Relaxed crystal structures

CsBrF4 (Immm), relaxed in r2SCAN+rVV10:
{"group": "Immm", "cell": {"a": 5.391, "b": 6.796, "c": 12.275}, "sites": [["Cs", "4i", 0, 0, 0.2159], ["Br", "2b", 0, 0.5, 0.5], ["Br", "2d", 0.5, 0, 0.5], ["F", "4g", 0, 0.2201, 0], ["F", "4j", 0.5, 0, 0.3431], ["F", "8l", 0, 0.3043, 0.3879]]}

CsSnF3 (R3c), relaxed in r2SCAN+rVV10:
{"group": "R3c", "cell": {"a": 7.032, "c": 15.452}, "sites": [["Cs", "6a", 0, 0, 0.255], ["Sn", "6a", 0, 0, 0.0076], ["F", "18b", 0.4642, 0.0812, 0.2582]]}

CsTlF2 (P4mm), relaxed in r2SCAN+rVV10:
{"group": "P4mm", "cell": {"a": 3.936, "c": 6.054}, "sites": [["Tl", "1a", 0, 0, 0.03], ["F", "1b", 0.5, 0.5, 0.0662], ["Cs", "1b", 0.5, 0.5, 0.5525], ["F", "1a", 0, 0, 0.4168]]}

CsSn2F5 (Fmm2), relaxed in r2SCAN+rVV10:
{"group": "Fmm2", "cell": {"a": 13.17, "b": 6.916, "c": 6.839}, "sites": [["Cs", "4a", 0, 0, 0.49], ["Sn", "8d", 0.1638, 0, -0.0058], ["F", "4a", 0, 0, -0.0563], ["F", "16e", 0.1297, 0.2081, 0.1973]]}

CsSn2F5 (Imm2), relaxed in r2SCAN+rVV10:
{"group": "Imm2", "cell": {"a": 4.375, "b": 13.34, "c": 5.322}, "sites": [["Cs", "2a", 0, 0, 0], ["Sn", "4d", 0, 0.338, 0.0142], ["F", "2b", 0, 0.5, 0.0693], ["F", "4d", 0, 0.1222, 0.4847], ["F", "4d", 0, 0.3627, 0.6396]]}

CsPb2F5 (I4/mmm), relaxed in r2SCAN+rVV10:
{"group": "I4/mmm", "cell": {"a": 4.701, "c": 13.461}, "sites": [["Cs", "2a", 0, 0, 0], ["Pb", "4e", 0, 0, 0.3281], ["F", "2b", 0, 0, 0.5], ["F", "8g", 0, 0.5, 0.1403]]}
